Relaxed surfaces of Fe3Rh4 (R-3)

Miller indices refer to the conventional cell with roughly a = 11.2 Å, c = 5.2 Å. A slab's termination, or an adsorbate's site, needn't be the most stable one. Unless it was free, the lattice is the bulk crystal's, which may come from another functional.

A (14-50) slab (30 Fe and 40 Rh atoms, net moment 142.6 μB), relaxed in r2SCAN with the first 14 atoms held:
70
Lattice="5.2201 0 0 1.74 17.144 0 0 0 22.9709" pbc="T T F"
Rh 2.565 7.312 11.412
Rh 4.395 9.843 11.418
Fe 3.394 12.273 11.427
Fe 5.306 14.658 11.432
Fe 0.086 0.065 11.48
Rh 1.74 2.449 11.485
Rh 4.35 2.449 11.485
Fe 3.394 4.834 11.491
Rh 0.825 4.98 11.492
Fe 5.134 7.384 11.539
Fe 1.826 9.769 11.544
Rh 4.395 17.063 11.479
Rh 6.045 12.2 11.553
Rh 2.655 14.73 11.559
Fe 5.22 0.04 7.186
Fe 1.761 2.439 7.188
Fe 3.521 4.912 7.218
Rh 5.197 7.372 7.164
Fe 1.651 9.81 7.245
Rh 5.825 12.193 7.196
Fe 3.216 12.28 7.321
Fe 5.325 14.703 7.295
Rh 2.713 14.822 7.257
Rh 2.643 0.01 7.378
Rh 4.365 2.467 7.376
Rh 0.92 4.852 7.362
Rh 2.585 7.359 7.368
Rh 4.217 9.855 7.368
Rh 1.709 13.423 9.238
Rh 0.854 1.201 9.291
Rh 2.654 3.711 9.3
Fe 1.689 6.142 9.334
Fe 3.521 8.542 9.34
Fe 5.283 11.091 9.324
Fe 3.445 15.88 9.35
Fe 3.436 1.257 9.393
Fe 5.289 3.654 9.395
Rh 4.328 6.096 9.393
Rh 0.875 8.587 9.4
Rh 2.625 10.926 9.42
Rh 4.326 13.485 9.397
Rh 6.096 15.988 9.391
Fe 3.411 1.244 13.576
Fe 5.264 3.641 13.578
Rh 4.344 6.055 13.58
Fe 1.775 6.163 13.621
Rh 0.894 8.557 13.574
Fe 5.157 10.951 13.647
Rh 2.595 11.116 13.551
Fe 1.699 13.5 13.631
Rh 4.345 13.455 13.571
Fe 3.531 15.9 13.637
Rh 6.112 15.946 13.578
Rh 0.826 1.187 13.671
Rh 2.626 3.698 13.68
Rh 3.511 8.619 13.732
Rh 2.56 0.047 15.609
Rh 4.335 2.431 15.594
Rh 0.837 4.888 15.593
Fe 2.004 9.762 15.65
Rh 6.223 12.188 15.603
Rh 2.635 14.683 15.602
Rh 2.507 7.22 15.714
Fe 5.115 7.339 15.676
Fe 3.569 12.232 15.725
Fe 1.719 2.46 15.783
Fe 3.48 4.858 15.785
Rh 4.615 9.849 15.775
Rh 5.243 14.671 15.807
Fe 6.919 17.13 15.753

A (3-2-12) slab (30 Fe and 40 Rh atoms, net moment 143.4 μB), relaxed in r2SCAN:
70
Lattice="7.3552 0 0 2.4699 12.129 0 0 0 23.0345" pbc="T T F"
Rh 3.672 5.209 7.126
Fe 3.681 0 7.234
Fe 6.099 6.928 7.211
Fe 8.554 8.668 7.201
Rh 8.492 11.181 7.242
Rh 1.345 0.964 7.262
Fe 1.275 3.518 7.274
Fe 6.206 1.658 7.387
Rh 3.751 2.567 7.403
Rh 6.192 4.292 7.415
Rh 8.527 6.117 7.389
Rh 3.651 7.889 7.401
Rh 6.092 9.523 7.405
Fe 3.648 10.477 7.368
Rh 7.346 0.02 9.272
Rh 4.883 6.061 9.317
Rh 7.374 7.842 9.32
Rh 4.831 0.885 9.437
Fe 2.403 1.709 9.361
Rh 7.4 2.695 9.435
Fe 4.911 3.485 9.39
Rh 2.469 4.328 9.424
Fe 7.342 5.269 9.443
Fe 2.46 6.909 9.36
Fe 4.932 8.643 9.438
Rh 2.438 9.47 9.423
Fe 7.434 10.456 9.357
Rh 4.986 11.262 9.426
Rh 1.235 0.872 11.517
Fe 6.163 1.697 11.457
Rh 3.708 2.628 11.49
Rh 6.16 4.261 11.533
Fe 3.799 5.261 11.521
Rh 1.323 6.042 11.522
Rh 6.147 6.936 11.517
Rh 3.617 7.831 11.512
Fe 8.496 8.612 11.514
Rh 6.135 9.611 11.501
Fe 3.648 10.417 11.466
Rh 8.587 11.245 11.544
Fe 3.662 0.047 11.578
Fe 1.292 3.455 11.568
Rh 4.994 0.859 13.598
Rh 7.309 2.611 13.609
Rh 2.502 4.403 13.612
Fe 7.363 5.23 13.597
Fe 4.953 8.604 13.591
Rh 2.471 9.544 13.611
Fe 7.384 10.388 13.644
Rh 4.895 11.178 13.599
Fe 0.067 0.035 13.674
Fe 4.861 3.417 13.678
Rh 4.921 6.03 13.715
Fe 2.48 6.964 13.675
Rh 7.412 7.812 13.717
Rh 2.479 1.723 13.763
Fe 3.619 0.086 15.648
Rh 6.203 4.35 15.63
Rh 1.289 5.984 15.633
Rh 3.768 7.756 15.646
Rh 6.103 9.581 15.62
Rh 8.544 11.306 15.632
Fe 1.292 3.396 15.667
Rh 1.125 0.78 15.773
Fe 6.144 1.744 15.801
Rh 3.803 2.691 15.792
Fe 3.741 5.204 15.833
Fe 6.196 6.945 15.824
Fe 3.665 10.354 15.761
Rh 8.623 8.664 15.909

A (10-10) slab (24 Fe and 32 Rh atoms, net moment 114.1 μB), relaxed in r2SCAN with the first 20 atoms held:
56
Lattice="5.2201 0 0 0 11.2234 0 0 0 26.9534" pbc="T T F"
Fe 3.566 0.775 11.334
Rh 0.915 0.822 11.472
Rh 2.655 3.128 11.834
Fe 0.086 3.271 11.863
Rh 1.74 5.612 12.319
Rh 4.35 5.612 12.319
Fe 3.394 7.952 12.775
Rh 0.825 8.095 12.803
Rh 2.565 10.401 13.166
Fe 5.134 10.448 13.304
Rh 4.395 1.661 13.65
Fe 1.826 1.565 13.76
Fe 3.394 4.047 14.118
Rh 0.825 3.951 14.228
Fe 0.086 6.387 14.574
Rh 2.655 6.434 14.712
Rh 4.395 8.74 15.074
Fe 1.826 8.883 15.103
Rh 0.87 0 15.559
Rh 3.48 0 15.559
Fe 3.657 1.541 7.397
Rh 1.011 1.737 7.414
Fe 0.08 4.043 7.653
Rh 2.725 3.975 7.829
Fe 1.823 6.399 8.087
Rh 4.416 6.406 8.277
Fe 3.574 8.871 8.575
Rh 0.982 8.727 8.703
Rh 5.052 11.079 8.787
Rh 2.504 11.213 9.172
Fe 1.799 2.395 9.569
Rh 4.438 2.433 9.6
Rh 0.908 4.808 9.93
Fe 3.498 4.821 10.023
Rh 2.686 7.246 10.41
Fe 0.094 7.194 10.476
Fe 1.665 9.618 10.899
Rh 4.307 9.589 10.978
Fe 5.175 2.347 16.046
Rh 2.61 2.476 16.049
Rh 4.332 4.807 16.448
Fe 1.698 4.83 16.509
Rh 0.861 7.242 16.898
Fe 3.5 7.201 16.991
Rh 2.473 9.603 17.431
Fe 5.059 9.659 17.361
Fe 1.778 0.865 17.949
Rh 4.323 0.876 17.977
Rh 0.9 3.221 18.209
Fe 3.518 3.269 18.384
Rh 2.546 5.649 18.68
Rh 5.155 5.648 18.882
Rh 4.135 8.127 19.179
Fe 1.557 7.978 19.253
Rh 0.787 10.361 19.499
Fe 3.322 10.442 19.656

A (11-20) slab (12 Fe and 16 Rh atoms, net moment 57.3 μB), relaxed in r2SCAN with the first 12 atoms held:
28
Lattice="5.2201 0 0 1.74 6.4798 0 0 0 24.7879" pbc="T T F"
Rh 2.565 1.331 10.345
Fe 5.134 1.441 10.441
Fe 5.134 5.495 11.231
Rh 2.565 5.633 11.184
Rh 0.87 3.24 12.006
Rh 3.48 3.24 12.006
Rh 4.395 0.847 12.829
Fe 1.826 0.985 12.782
Fe 1.826 5.039 13.571
Rh 4.395 5.149 13.667
Fe 5.134 2.784 14.347
Rh 2.565 2.756 14.49
Fe 5.146 4.152 7.288
Rh 2.581 4.079 7.408
Fe 3.444 1.802 7.975
Rh 0.795 1.889 8.146
Fe 3.471 6.057 8.65
Rh 6.048 6.009 8.83
Rh 4.344 3.746 9.563
Fe 1.759 3.701 9.662
Rh 0.945 0.469 15.143
Fe 3.58 0.44 15.213
Rh 6.084 4.574 15.975
Fe 3.42 4.637 16.167
Rh 4.38 2.3 16.665
Fe 1.75 2.291 16.822
Rh 2.775 0.037 17.437
Rh 1.911 6.451 17.584

A (02-21) slab (18 Fe and 24 Rh atoms, net moment 86.4 μB), relaxed in r2SCAN with the first 16 atoms held:
42
Lattice="7.3552 0 0 -1.2077 7.2554 0 0 0 24.693" pbc="T T F"
Fe 6.151 2.199 10.409
Rh 1.235 1.457 10.727
Fe 3.674 0.716 11.045
Rh 4.899 7.054 11.324
Fe -0.024 6.232 11.392
Rh 2.476 5.492 11.732
Fe 4.837 4.509 11.982
Rh -0.071 3.758 12.236
Rh 2.47 2.915 12.505
Rh 5.011 2.072 12.775
Fe 0.103 1.321 13.029
Rh 2.463 0.338 13.279
Fe 3.756 6.854 13.619
Rh 6.188 6.031 13.687
Fe 1.266 5.114 13.966
Rh 3.705 4.372 14.284
Rh 4.749 5.657 7.326
Fe -0.117 5.108 7.603
Fe 4.853 3.282 7.888
Rh 2.405 4.147 7.872
Rh -0.044 2.637 8.282
Fe 2.383 1.656 8.395
Rh 0.054 0.031 8.719
Rh 4.814 0.892 8.767
Rh 1.29 6.477 9.263
Fe 3.678 5.667 9.476
Rh 6.083 4.747 9.765
Fe 1.249 3.96 10.028
Rh 3.704 3.123 10.15
Fe 6.149 3.593 14.545
Rh 1.247 2.668 14.842
Fe 3.688 1.875 14.962
Rh 6.208 1.094 15.236
Fe 1.151 0.129 15.67
Rh 2.402 6.616 15.753
Rh 0.11 4.874 16.202
Rh 4.927 5.842 16.21
Fe 2.586 4.18 16.59
Rh 5.027 3.193 16.706
Rh 2.542 1.703 17.101
Fe 0.113 2.48 17.053
Fe 5.023 0.693 17.333
